Relaxed structures from a DFT study of gaseous CrS; name: chromium monosulfide

They can include metastable forms and fragments. An ion may have rearranged or come apart. Learned potentials proposed many of the starting structures.

The neutral form of CrS (1 Cr and 1 S atoms, quintet), relaxed in ωB97X-D3(BJ):
2
pbc="F F F"
Cr 0.891 -0.325 -0.48
S -0.891 0.325 0.48

The cation of CrS (1 Cr and 1 S atoms, charge +1, quartet), relaxed in ωB97X-D3(BJ):
2
pbc="F F F"
Cr 0.884 -0.335 -0.464
S -0.884 0.335 0.464

The anion of CrS (1 Cr and 1 S atoms, charge -1, sextet), relaxed in ωB97X-D3(BJ):
2
pbc="F F F"
Cr 0.878 -0.353 -0.505
S -0.878 0.353 0.505
